Relaxed structures from a DFT study of Cu substituting for Si at the (211) twin boundary in C11b MoSi2

They can include metastable forms and reference structures, such as a clean host or a free molecule. Learned potentials proposed many of the starting structures, and made any amorphous part.

A periodic cell (CuMo54Si107), relaxed in r2SCAN with the first 27 atoms held:
162
Lattice="9.3072 3.9741 0 -2.8638 7.9482 0 0 0 25.7905" pbc="T T T"
Si 2.416 1.408 0
Mo 4.375 2.888 0
Si -0.39 4.099 0
Si 6.769 4.099 0
Si 4.564 5.382 0
Mo -0.637 6.862 0
Mo 6.523 6.862 0
Si 1.757 8.073 0
Si 6.712 9.357 0
Si 1.405 5.664 1.226
Si 8.564 5.664 1.226
Si 3.553 9.638 1.226
Mo 1.447 3.079 1.564
Mo 3.594 7.053 1.564
Mo 5.742 11.027 1.564
Si 3.587 4.451 1.991
Si -1.425 8.425 1.991
Si 5.735 8.425 1.991
Si 3.587 4.451 23.8
Si -1.425 8.425 23.8
Si 5.735 8.425 23.8
Mo 1.447 3.079 24.226
Mo 3.594 7.053 24.226
Mo 5.742 11.027 24.226
Si 1.405 5.664 24.564
Si 8.564 5.664 24.564
Si 3.553 9.638 24.564
Si 3.616 1.919 2.448
Si -1.395 5.893 2.447
Si 5.763 5.893 2.448
Mo 5.721 3.322 2.94
Mo 0.71 7.296 2.94
Mo 7.87 7.296 2.939
Si 0.696 4.715 3.426
Si 7.854 4.714 3.425
Si 2.843 8.688 3.427
Si 0.727 2.184 3.849
Si 2.875 6.158 3.85
Si 5.022 10.131 3.849
Mo 2.869 3.579 4.326
Mo -2.143 7.553 4.325
Mo 5.016 7.553 4.326
Si 5.009 4.99 4.833
Si -0.001 8.965 4.832
Si 7.158 8.965 4.831
Si 5.023 2.449 5.257
Si 0.013 6.423 5.255
Si 7.171 6.423 5.254
Mo 0.006 3.844 5.744
Mo 7.164 3.842 5.742
Mo 2.155 7.817 5.747
Si 0.003 1.266 6.215
Si 2.152 5.239 6.22
Si 4.298 9.212 6.221
Si 2.154 2.707 6.688
Si 4.301 6.678 6.69
Si 6.45 10.652 6.683
Mo 4.3 4.099 7.14
Mo -0.712 8.074 7.136
Mo 6.446 8.074 7.136
Si -0.713 5.498 7.647
Si 6.441 5.496 7.643
Si 1.432 9.472 7.648
Si -0.705 2.958 8.073
Si 6.456 2.95 8.074
Si 1.446 6.923 8.077
Mo 8.589 4.361 8.537
Mo 1.44 4.366 8.553
Mo 3.586 8.336 8.565
Si 1.426 1.792 9.04
Si 3.573 5.757 9.065
Si 5.733 9.737 9.051
Si 3.606 3.225 9.495
Si -1.401 7.207 9.476
Si 5.762 7.204 9.477
Mo -1.42 4.625 9.94
Mo 5.744 4.621 9.942
Mo 0.733 8.591 9.933
Si 7.854 6.025 10.446
Si 0.683 6.027 10.494
Si 2.837 9.995 10.464
Si 0.724 3.48 10.911
Si 7.887 3.491 10.898
Si 2.886 7.469 10.939
Mo 0.652 0.913 11.275
Mo 2.861 4.851 11.345
Mo 5.035 8.84 11.329
Si 2.878 2.213 11.68
Si 5.065 6.245 11.669
Si -2.038 6.301 11.676
Si -0.244 2.542 12.896
Si 4.685 3.788 12.895
Mo -0.071 4.983 12.895
Mo 7.085 5.056 12.895
Si 1.791 6.574 12.895
Cu -0.274 7.81 12.897
Si 6.879 7.827 12.893
Mo 2.176 9.071 12.895
Si 4.082 10.516 12.895
Si 2.875 2.211 14.109
Si 5.064 6.244 14.121
Si -2.039 6.3 14.115
Mo 2.86 4.849 14.445
Mo 0.651 0.911 14.516
Mo 5.035 8.838 14.46
Si 0.723 3.48 14.88
Si 7.887 3.49 14.892
Si 2.885 7.468 14.851
Si 0.682 6.026 15.296
Si 7.853 6.025 15.345
Si 2.836 9.995 15.326
Mo 5.744 4.62 15.848
Mo -1.421 4.624 15.851
Mo 0.732 8.59 15.857
Si 3.605 3.224 16.295
Si -1.402 7.206 16.314
Si 5.761 7.203 16.313
Si 3.572 5.756 16.725
Si 5.732 9.736 16.739
Si 1.425 1.791 16.751
Mo 1.439 4.366 17.237
Mo 3.585 8.335 17.225
Mo 8.588 4.36 17.253
Si 6.455 2.95 17.716
Si -0.706 2.957 17.717
Si 1.446 6.922 17.713
Si -0.714 5.497 18.143
Si 6.44 5.495 18.147
Si 1.431 9.471 18.142
Mo 4.299 4.099 18.65
Mo -0.712 8.074 18.654
Mo 6.445 8.073 18.654
Si 2.153 2.706 19.102
Si 4.3 6.677 19.1
Si 6.449 10.652 19.107
Si 0.002 1.266 19.576
Si 2.152 5.239 19.571
Si 4.298 9.212 19.57
Mo 0.006 3.844 20.047
Mo 7.163 3.841 20.048
Mo 2.154 7.817 20.043
Si 5.023 2.449 20.533
Si 0.012 6.423 20.535
Si 7.171 6.423 20.536
Si 5.008 4.99 20.957
Si -0.001 8.965 20.958
Si 7.157 8.964 20.96
Mo 2.869 3.579 21.465
Mo -2.143 7.553 21.465
Mo 5.016 7.553 21.464
Si 0.727 2.184 21.942
Si 2.875 6.158 21.941
Si 5.022 10.131 21.941
Si 0.696 4.715 22.364
Si 7.854 4.714 22.364
Si 2.843 8.688 22.363
Mo 5.721 3.321 22.85
Mo 0.71 7.296 22.85
Mo 7.869 7.296 22.851
Si 3.616 1.919 23.342
Si -1.395 5.893 23.343
Si 5.763 5.893 23.342

A periodic cell (CuMo54Si107), relaxed in r2SCAN with the first 27 atoms held:
162
Lattice="9.3072 3.9741 0 -2.8638 7.9482 0 0 0 25.7905" pbc="T T T"
Si 2.416 1.408 0
Mo 4.375 2.888 0
Si -0.39 4.099 0
Si 6.769 4.099 0
Si 4.564 5.382 0
Mo -0.637 6.862 0
Mo 6.523 6.862 0
Si 1.757 8.073 0
Si 6.712 9.357 0
Si 1.405 5.664 1.226
Si 8.564 5.664 1.226
Si 3.553 9.638 1.226
Mo 1.447 3.079 1.564
Mo 3.594 7.053 1.564
Mo 5.742 11.027 1.564
Si 3.587 4.451 1.991
Si -1.425 8.425 1.991
Si 5.735 8.425 1.991
Si 3.587 4.451 23.8
Si -1.425 8.425 23.8
Si 5.735 8.425 23.8
Mo 1.447 3.079 24.226
Mo 3.594 7.053 24.226
Mo 5.742 11.027 24.226
Si 1.405 5.664 24.564
Si 8.564 5.664 24.564
Si 3.553 9.638 24.564
Si -1.399 5.892 2.45
Si 3.611 1.919 2.452
Si 5.758 5.892 2.453
Mo 5.716 3.321 2.941
Mo 0.705 7.295 2.94
Mo 7.864 7.294 2.939
Si 0.69 4.714 3.428
Si 7.848 4.713 3.427
Si 2.837 8.688 3.429
Si 0.721 2.183 3.85
Si 5.015 10.131 3.85
Si 2.868 6.157 3.852
Mo 2.86 3.578 4.328
Mo -2.151 7.552 4.324
Mo 5.008 7.551 4.327
Si 4.996 4.988 4.842
Si -0.012 8.965 4.836
Si 7.148 8.963 4.831
Si 5.01 2.447 5.26
Si 0.003 6.422 5.258
Si 7.161 6.42 5.256
Mo -0.007 3.842 5.742
Mo 7.151 3.841 5.743
Mo 2.14 7.817 5.746
Si -0.01 1.265 6.219
Si 2.136 5.24 6.224
Si 4.284 9.215 6.221
Si 2.138 2.702 6.698
Si 4.283 6.678 6.69
Si 6.434 10.649 6.683
Mo 4.28 4.098 7.149
Mo -0.733 8.071 7.133
Mo 6.433 8.071 7.135
Si -0.731 5.492 7.644
Si 6.424 5.491 7.643
Si 1.411 9.474 7.656
Si -0.713 2.95 8.077
Si 6.427 2.95 8.085
Si 1.42 6.934 8.098
Mo 8.57 4.357 8.54
Mo 3.573 8.342 8.548
Mo 1.413 4.361 8.551
Si 3.555 5.761 9.045
Si 5.71 9.73 9.046
Si 1.421 1.777 9.082
Si -1.426 7.198 9.467
Si 5.736 7.203 9.469
Si 3.541 3.212 9.565
Mo -1.437 4.609 9.949
Mo 0.712 8.554 9.921
Mo 5.715 4.618 9.957
Si 7.832 6.026 10.434
Si 0.663 6.026 10.458
Si 2.768 9.989 10.483
Si 0.806 3.463 10.927
Si 7.85 3.487 10.892
Si 2.849 7.474 10.908
Mo 0.613 0.847 11.315
Mo 2.84 4.954 11.328
Mo 4.988 8.841 11.321
Si -2.13 6.254 11.654
Si 5.034 6.269 11.658
Cu 2.861 2.32 11.783
Si -0.27 7.942 12.719
Si 4.639 3.779 12.773
Si 6.851 7.823 12.835
Si -0.258 2.564 12.879
Mo -0.08 5.058 12.898
Mo 7.071 5.065 12.895
Si 1.86 6.557 12.92
Mo 2.15 9.012 12.934
Si 4.042 10.521 12.895
Si 2.957 2.266 14.091
Si 5.069 6.234 14.12
Si -2.054 6.272 14.114
Mo 0.74 0.893 14.44
Mo 5.045 8.839 14.448
Mo 2.884 4.863 14.458
Si 0.747 3.49 14.862
Si 7.903 3.499 14.872
Si 2.901 7.471 14.875
Si 0.713 6.022 15.329
Si 7.872 6.025 15.322
Si 2.853 10 15.322
Mo -1.391 4.626 15.847
Mo 5.769 4.626 15.857
Mo 0.755 8.599 15.861
Si 3.63 3.229 16.299
Si -1.373 7.211 16.302
Si 5.784 7.207 16.304
Si 1.454 1.79 16.729
Si 3.598 5.76 16.734
Si 5.751 9.736 16.728
Mo 1.457 4.366 17.226
Mo 8.619 4.367 17.221
Mo 3.609 8.341 17.225
Si -0.685 2.956 17.711
Si 6.475 2.954 17.715
Si 1.463 6.931 17.714
Si -0.7 5.499 18.14
Si 6.46 5.499 18.142
Si 1.449 9.473 18.142
Mo 6.463 8.076 18.649
Mo 4.315 4.101 18.651
Mo -0.699 8.075 18.651
Si 2.169 2.707 19.101
Si 4.317 6.681 19.1
Si 6.465 10.655 19.1
Si 0.018 1.266 19.568
Si 2.165 5.24 19.568
Si 4.314 9.214 19.57
Mo 0.019 3.845 20.04
Mo 7.18 3.845 20.04
Mo 2.168 7.819 20.041
Si 5.035 2.451 20.533
Si 0.023 6.425 20.532
Si 7.183 6.425 20.532
Si 5.019 4.991 20.957
Si 0.008 8.966 20.957
Si 7.167 8.966 20.957
Mo 2.876 3.58 21.462
Mo -2.135 7.554 21.462
Mo 5.025 7.554 21.462
Si 0.734 2.185 21.94
Si 2.882 6.159 21.94
Si 5.03 10.133 21.94
Si 0.701 4.715 22.362
Si 7.861 4.715 22.363
Si 2.849 8.689 22.363
Mo 5.727 3.323 22.847
Mo 0.715 7.297 22.847
Mo 7.875 7.297 22.847
Si 3.62 1.92 23.343
Si -1.392 5.894 23.343
Si 5.768 5.894 23.343

A periodic cell (CuMo54Si107), relaxed in r2SCAN with the first 27 atoms held:
162
Lattice="9.3072 3.9741 0 -2.8638 7.9482 0 0 0 25.7905" pbc="T T T"
Si 2.416 1.408 0
Mo 4.375 2.888 0
Si -0.39 4.099 0
Si 6.769 4.099 0
Si 4.564 5.382 0
Mo -0.637 6.862 0
Mo 6.523 6.862 0
Si 1.757 8.073 0
Si 6.712 9.357 0
Si 1.405 5.664 1.226
Si 8.564 5.664 1.226
Si 3.553 9.638 1.226
Mo 1.447 3.079 1.564
Mo 3.594 7.053 1.564
Mo 5.742 11.027 1.564
Si 3.587 4.451 1.991
Si -1.425 8.425 1.991
Si 5.735 8.425 1.991
Si 3.587 4.451 23.8
Si -1.425 8.425 23.8
Si 5.735 8.425 23.8
Mo 1.447 3.079 24.226
Mo 3.594 7.053 24.226
Mo 5.742 11.027 24.226
Si 1.405 5.664 24.564
Si 8.564 5.664 24.564
Si 3.553 9.638 24.564
Si 3.618 1.919 2.45
Si -1.394 5.892 2.449
Si 5.765 5.892 2.451
Mo 5.725 3.321 2.938
Mo 0.713 7.295 2.937
Mo 7.872 7.295 2.938
Si 0.7 4.714 3.427
Si 7.858 4.714 3.428
Si 2.848 8.688 3.43
Si 0.732 2.182 3.85
Si 2.879 6.156 3.852
Si 5.026 10.13 3.852
Mo 2.874 3.577 4.323
Mo -2.137 7.55 4.322
Mo 5.022 7.551 4.324
Si 5.015 4.989 4.835
Si 0.006 8.962 4.83
Si 7.163 8.961 4.832
Si 5.03 2.449 5.262
Si 0.022 6.42 5.256
Si 7.177 6.42 5.259
Mo 0.014 3.839 5.741
Mo 7.175 3.842 5.743
Mo 2.16 7.814 5.741
Si 0.011 1.262 6.219
Si 2.161 5.239 6.229
Si 4.307 9.213 6.223
Si 2.164 2.701 6.684
Si 4.309 6.669 6.696
Si 6.459 10.648 6.685
Mo 4.309 4.096 7.138
Mo -0.706 8.068 7.126
Mo 6.462 8.068 7.137
Si -0.698 5.493 7.642
Si 1.443 9.467 7.642
Si 6.444 5.489 7.655
Si -0.695 2.948 8.071
Si 6.46 2.94 8.083
Si 1.473 6.93 8.097
Mo 3.617 8.343 8.516
Mo 1.443 4.355 8.55
Mo 8.608 4.362 8.556
Si 1.444 1.786 9.046
Si 5.738 9.732 9.049
Si 3.564 5.782 9.126
Si 3.636 3.212 9.478
Si -1.386 7.193 9.466
Si 5.76 7.205 9.486
Mo -1.392 4.617 9.941
Mo 0.682 8.601 9.915
Mo 5.762 4.598 9.956
Si 0.769 6.038 10.442
Si 7.846 6.014 10.449
Si 2.846 9.881 10.479
Si 0.724 3.484 10.9
Si 7.884 3.479 10.903
Cu 2.884 7.455 10.943
Mo 0.711 0.879 11.328
Mo 2.869 4.769 11.356
Mo 5.101 8.859 11.358
Si 4.978 6.274 11.617
Si 2.919 2.257 11.656
Si -2.074 6.254 11.65
Si 1.909 6.572 12.793
Si -0.267 2.555 12.875
Si 4.693 3.822 12.921
Mo -0.067 5.048 12.909
Mo 7.071 5.053 12.907
Si -0.31 7.81 12.88
Si 6.854 7.794 12.917
Si 4.012 10.497 12.863
Mo 2.017 9.079 12.988
Si 2.895 2.289 14.141
Si -2.123 6.244 14.116
Si 5.036 6.251 14.105
Mo 0.697 0.885 14.452
Mo 2.834 4.877 14.463
Mo 4.994 8.837 14.462
Si 0.706 3.494 14.874
Si 7.854 3.489 14.869
Si 2.832 7.468 14.866
Si 0.677 6.029 15.324
Si 7.831 6.021 15.33
Si 2.813 10.003 15.33
Mo -1.434 4.619 15.842
Mo 5.726 4.628 15.849
Mo 0.707 8.598 15.866
Si 3.591 3.239 16.321
Si -1.415 7.202 16.314
Si 5.738 7.204 16.311
Si 1.411 1.786 16.737
Si 3.56 5.766 16.737
Si 5.708 9.733 16.735
Mo 1.418 4.365 17.232
Mo 8.582 4.363 17.226
Mo 3.568 8.339 17.232
Si -0.719 2.954 17.717
Si 6.439 2.955 17.716
Si 1.427 6.929 17.718
Si -0.731 5.496 18.146
Si 6.429 5.497 18.145
Si 1.415 9.471 18.15
Mo 4.285 4.102 18.653
Mo -0.729 8.073 18.655
Mo 6.434 8.074 18.65
Si 2.141 2.705 19.106
Si 4.289 6.68 19.105
Si 6.437 10.653 19.105
Si -0.009 1.265 19.572
Si 2.139 5.24 19.573
Si 4.287 9.213 19.571
Mo -0.005 3.843 20.043
Mo 7.156 3.844 20.042
Mo 2.144 7.818 20.044
Si 5.014 2.45 20.536
Si 0.002 6.423 20.536
Si 7.162 6.424 20.535
Si 5.002 4.991 20.96
Si -0.011 8.964 20.96
Si 7.149 8.964 20.959
Mo 2.861 3.579 21.463
Mo -2.151 7.553 21.463
Mo 5.009 7.553 21.463
Si 0.721 2.184 21.942
Si 2.869 6.158 21.942
Si 5.016 10.132 21.942
Si 0.69 4.714 22.365
Si 7.85 4.714 22.365
Si 2.838 8.688 22.365
Mo 5.718 3.321 22.848
Mo 0.706 7.295 22.848
Mo 7.865 7.295 22.848
Si 3.613 1.919 23.344
Si -1.399 5.893 23.343
Si 5.761 5.894 23.343

A periodic cell (CuMo54Si107), relaxed in r2SCAN with the first 27 atoms held:
162
Lattice="9.3072 3.9741 0 -2.8638 7.9482 0 0 0 25.7905" pbc="T T T"
Si 2.416 1.408 0
Mo 4.375 2.888 0
Si -0.39 4.099 0
Si 6.769 4.099 0
Si 4.564 5.382 0
Mo -0.637 6.862 0
Mo 6.523 6.862 0
Si 1.757 8.073 0
Si 6.712 9.357 0
Si 1.405 5.664 1.226
Si 8.564 5.664 1.226
Si 3.553 9.638 1.226
Mo 1.447 3.079 1.564
Mo 3.594 7.053 1.564
Mo 5.742 11.027 1.564
Si 3.587 4.451 1.991
Si -1.425 8.425 1.991
Si 5.735 8.425 1.991
Si 3.587 4.451 23.8
Si -1.425 8.425 23.8
Si 5.735 8.425 23.8
Mo 1.447 3.079 24.226
Mo 3.594 7.053 24.226
Mo 5.742 11.027 24.226
Si 1.405 5.664 24.564
Si 8.564 5.664 24.564
Si 3.553 9.638 24.564
Si 3.614 1.92 2.449
Si -1.397 5.894 2.447
Si 5.761 5.894 2.448
Mo 5.719 3.322 2.944
Mo 0.708 7.296 2.945
Mo 7.868 7.296 2.943
Si 0.694 4.715 3.426
Si 7.852 4.714 3.424
Si 2.84 8.689 3.427
Si 0.725 2.186 3.849
Si 5.02 10.133 3.848
Si 2.872 6.16 3.85
Mo 2.865 3.581 4.331
Mo -2.147 7.555 4.328
Mo 5.012 7.554 4.33
Si 5.005 4.992 4.834
Si -0.005 8.968 4.833
Si 7.155 8.966 4.829
Si 5.018 2.453 5.258
Si 0.009 6.427 5.257
Si 7.167 6.426 5.253
Mo 0.002 3.847 5.749
Mo 7.162 3.844 5.749
Mo 2.151 7.821 5.755
Si 0 1.268 6.216
Si 2.147 5.243 6.225
Si 4.294 9.213 6.215
Si 2.148 2.714 6.694
Si 4.294 6.681 6.691
Si 6.447 10.656 6.683
Mo 4.295 4.105 7.148
Mo -0.72 8.079 7.14
Mo 6.44 8.076 7.138
Si -0.719 5.5 7.649
Si 6.442 5.497 7.641
Si 1.42 9.48 7.649
Si -0.709 2.962 8.069
Si 6.451 2.952 8.069
Si 1.425 6.927 8.082
Mo 1.43 4.372 8.565
Mo 8.592 4.364 8.556
Mo 3.578 8.338 8.579
Si 5.726 9.733 9.048
Si 1.409 1.799 9.052
Si 3.573 5.761 9.076
Si 3.599 3.258 9.51
Si -1.393 7.205 9.474
Si 5.752 7.209 9.467
Mo -1.424 4.626 9.936
Mo 5.757 4.617 9.937
Mo 0.71 8.616 9.935
Si 7.876 6.027 10.443
Si 2.824 10.001 10.471
Si 0.676 6.035 10.578
Si 2.709 7.459 10.84
Si 0.732 3.527 10.924
Si 7.893 3.475 10.899
Mo 0.703 0.889 11.327
Mo 5.029 8.823 11.35
Mo 2.848 4.866 11.38
Si 2.868 2.291 11.662
Si 5.223 6.221 11.665
Si -2.11 6.261 11.655
Si -0.237 2.577 12.895
Si 4.731 3.817 12.895
Mo 7.133 5.035 12.895
Mo -0.117 5.072 12.895
Cu 3.499 7.029 12.895
Si -0.283 7.772 12.895
Si 6.918 7.837 12.895
Mo 2 9.143 12.895
Si 4.041 10.502 12.895
Si 2.868 2.292 14.128
Si 5.222 6.221 14.126
Si -2.11 6.262 14.136
Mo 2.848 4.866 14.41
Mo 5.029 8.823 14.441
Mo 0.703 0.889 14.463
Si 0.732 3.528 14.866
Si 7.894 3.476 14.891
Si 2.709 7.459 14.949
Si 0.677 6.035 15.212
Si 7.876 6.028 15.348
Si 2.825 10.001 15.32
Mo -1.424 4.627 15.854
Mo 5.757 4.617 15.854
Mo 0.71 8.616 15.855
Si 3.599 3.258 16.281
Si -1.392 7.205 16.316
Si 5.753 7.21 16.324
Si 1.409 1.799 16.738
Si 3.573 5.761 16.714
Si 5.726 9.734 16.742
Mo 1.431 4.373 17.224
Mo 8.592 4.364 17.234
Mo 3.578 8.339 17.211
Si -0.708 2.962 17.721
Si 6.451 2.952 17.721
Si 1.426 6.927 17.709
Si -0.719 5.5 18.141
Si 6.443 5.498 18.149
Si 1.42 9.48 18.141
Mo 4.295 4.105 18.642
Mo -0.719 8.079 18.65
Mo 6.44 8.077 18.652
Si 2.148 2.714 19.096
Si 4.294 6.681 19.099
Si 6.447 10.656 19.108
Si 0 1.268 19.575
Si 2.147 5.243 19.565
Si 4.294 9.213 19.575
Mo 0.002 3.848 20.041
Mo 7.162 3.845 20.041
Mo 2.151 7.822 20.035
Si 5.019 2.453 20.532
Si 0.009 6.427 20.533
Si 7.168 6.426 20.537
Si 5.005 4.992 20.956
Si -0.005 8.968 20.957
Si 7.155 8.966 20.961
Mo 2.865 3.582 21.459
Mo -2.147 7.555 21.462
Mo 5.013 7.554 21.461
Si 0.725 2.186 21.942
Si 2.872 6.16 21.94
Si 5.02 10.133 21.942
Si 0.694 4.716 22.364
Si 7.852 4.715 22.365
Si 2.84 8.689 22.363
Mo 5.719 3.322 22.846
Mo 0.708 7.297 22.846
Mo 7.868 7.296 22.847
Si 3.614 1.92 23.341
Si -1.397 5.894 23.343
Si 5.761 5.894 23.342

A periodic cell (CuMo54Si107), relaxed in r2SCAN with the first 27 atoms held:
162
Lattice="9.3072 3.9741 0 -2.8638 7.9482 0 0 0 25.7905" pbc="T T T"
Si 2.416 1.408 0
Mo 4.375 2.888 0
Si -0.39 4.099 0
Si 6.769 4.099 0
Si 4.564 5.382 0
Mo -0.637 6.862 0
Mo 6.523 6.862 0
Si 1.757 8.073 0
Si 6.712 9.357 0
Si 1.405 5.664 1.226
Si 8.564 5.664 1.226
Si 3.553 9.638 1.226
Mo 1.447 3.079 1.564
Mo 3.594 7.053 1.564
Mo 5.742 11.027 1.564
Si 3.587 4.451 1.991
Si -1.425 8.425 1.991
Si 5.735 8.425 1.991
Si 3.587 4.451 23.8
Si -1.425 8.425 23.8
Si 5.735 8.425 23.8
Mo 1.447 3.079 24.226
Mo 3.594 7.053 24.226
Mo 5.742 11.027 24.226
Si 1.405 5.664 24.564
Si 8.564 5.664 24.564
Si 3.553 9.638 24.564
Si 3.612 1.918 2.454
Si -1.399 5.892 2.456
Si 5.762 5.892 2.453
Mo 5.72 3.32 2.934
Mo 0.708 7.294 2.935
Mo 7.866 7.296 2.935
Si 0.693 4.714 3.43
Si 7.854 4.713 3.428
Si 2.84 8.687 3.428
Si 0.721 2.184 3.857
Si 2.87 6.155 3.853
Si 5.022 10.13 3.853
Mo 2.867 3.579 4.321
Mo 5.012 7.549 4.321
Mo -2.151 7.551 4.317
Si 5.004 4.987 4.833
Si -0.008 8.965 4.832
Si 7.152 8.967 4.844
Si 5.018 2.444 5.255
Si 0.003 6.415 5.263
Si 7.166 6.42 5.256
Mo -0.004 3.84 5.744
Mo 7.155 3.837 5.736
Mo 2.153 7.812 5.742
Si -0.004 1.262 6.223
Si 2.134 5.234 6.228
Si 4.296 9.212 6.219
Si 2.138 2.689 6.696
Si 4.287 6.672 6.682
Si 6.456 10.656 6.716
Mo 4.289 4.096 7.136
Mo -0.703 8.083 7.083
Mo 6.429 8.066 7.131
Si 6.431 5.493 7.64
Si 1.417 9.464 7.64
Si -0.756 5.516 7.718
Si -0.709 2.941 8.076
Si 6.447 2.942 8.068
Si 1.398 6.924 8.088
Mo 8.523 4.375 8.534
Mo 1.426 4.342 8.561
Mo 3.573 8.328 8.551
Si 3.549 5.749 9.043
Si 1.413 1.677 9.077
Si 5.778 9.749 9.066
Si 3.584 3.211 9.462
Cu -1.421 7.159 9.455
Si 5.73 7.191 9.455
Mo -1.442 4.522 9.99
Mo 5.714 4.606 9.96
Mo 0.774 8.615 9.973
Si 0.59 6.036 10.413
Si 7.831 6 10.443
Si 2.83 9.995 10.426
Si 0.708 3.469 10.901
Si 7.886 3.489 10.887
Si 2.852 7.458 10.894
Mo 2.832 4.857 11.331
Mo 4.971 8.822 11.325
Mo 0.666 0.918 11.395
Si -2.061 6.304 11.538
Si 5.025 6.25 11.65
Si 2.877 2.279 11.655
Si 4.696 3.841 12.832
Si -0.322 7.814 12.831
Si 6.859 7.839 12.784
Si -0.273 2.566 12.914
Mo -0.066 5.05 12.919
Mo 7.075 5.049 12.905
Si 1.878 6.534 12.883
Mo 2.071 9.031 12.903
Si 4.038 10.507 12.877
Si 2.922 2.273 14.121
Si -2.073 6.248 14.093
Si 5.083 6.255 14.117
Mo 5.035 8.841 14.443
Mo 0.733 0.885 14.469
Mo 2.88 4.864 14.453
Si 0.734 3.497 14.882
Si 7.893 3.492 14.869
Si 2.881 7.469 14.867
Si 0.702 6.025 15.331
Si 7.863 6.024 15.332
Si 2.854 9.999 15.325
Mo 5.759 4.625 15.849
Mo -1.4 4.627 15.857
Mo 0.75 8.599 15.851
Si 3.628 3.232 16.311
Si -1.386 7.203 16.308
Si 5.778 7.21 16.307
Si 1.446 1.786 16.74
Si 3.594 5.763 16.732
Si 5.743 9.737 16.731
Mo 1.454 4.367 17.227
Mo 8.609 4.366 17.226
Mo 3.601 8.341 17.22
Si -0.691 2.957 17.717
Si 6.469 2.955 17.716
Si 1.457 6.929 17.717
Si -0.705 5.498 18.145
Si 6.453 5.498 18.143
Si 1.444 9.471 18.144
Mo 4.31 4.101 18.65
Mo -0.701 8.075 18.651
Mo 6.456 8.075 18.65
Si 2.165 2.706 19.105
Si 4.313 6.681 19.103
Si 6.46 10.654 19.103
Si 0.013 1.265 19.571
Si 2.161 5.24 19.572
Si 4.309 9.214 19.57
Mo 0.016 3.844 20.041
Mo 7.175 3.844 20.04
Mo 2.164 7.819 20.039
Si 5.032 2.451 20.534
Si 0.02 6.424 20.535
Si 7.179 6.425 20.534
Si 5.017 4.991 20.959
Si 0.006 8.965 20.96
Si 7.165 8.965 20.959
Mo 2.875 3.58 21.462
Mo -2.137 7.554 21.462
Mo 5.022 7.554 21.462
Si 0.732 2.185 21.941
Si 2.88 6.159 21.941
Si 5.028 10.133 21.941
Si 0.7 4.714 22.364
Si 7.859 4.714 22.364
Si 2.848 8.688 22.364
Mo 5.726 3.322 22.846
Mo 0.714 7.296 22.846
Mo 7.873 7.296 22.846
Si 3.62 1.92 23.346
Si -1.392 5.894 23.346
Si 5.767 5.894 23.346
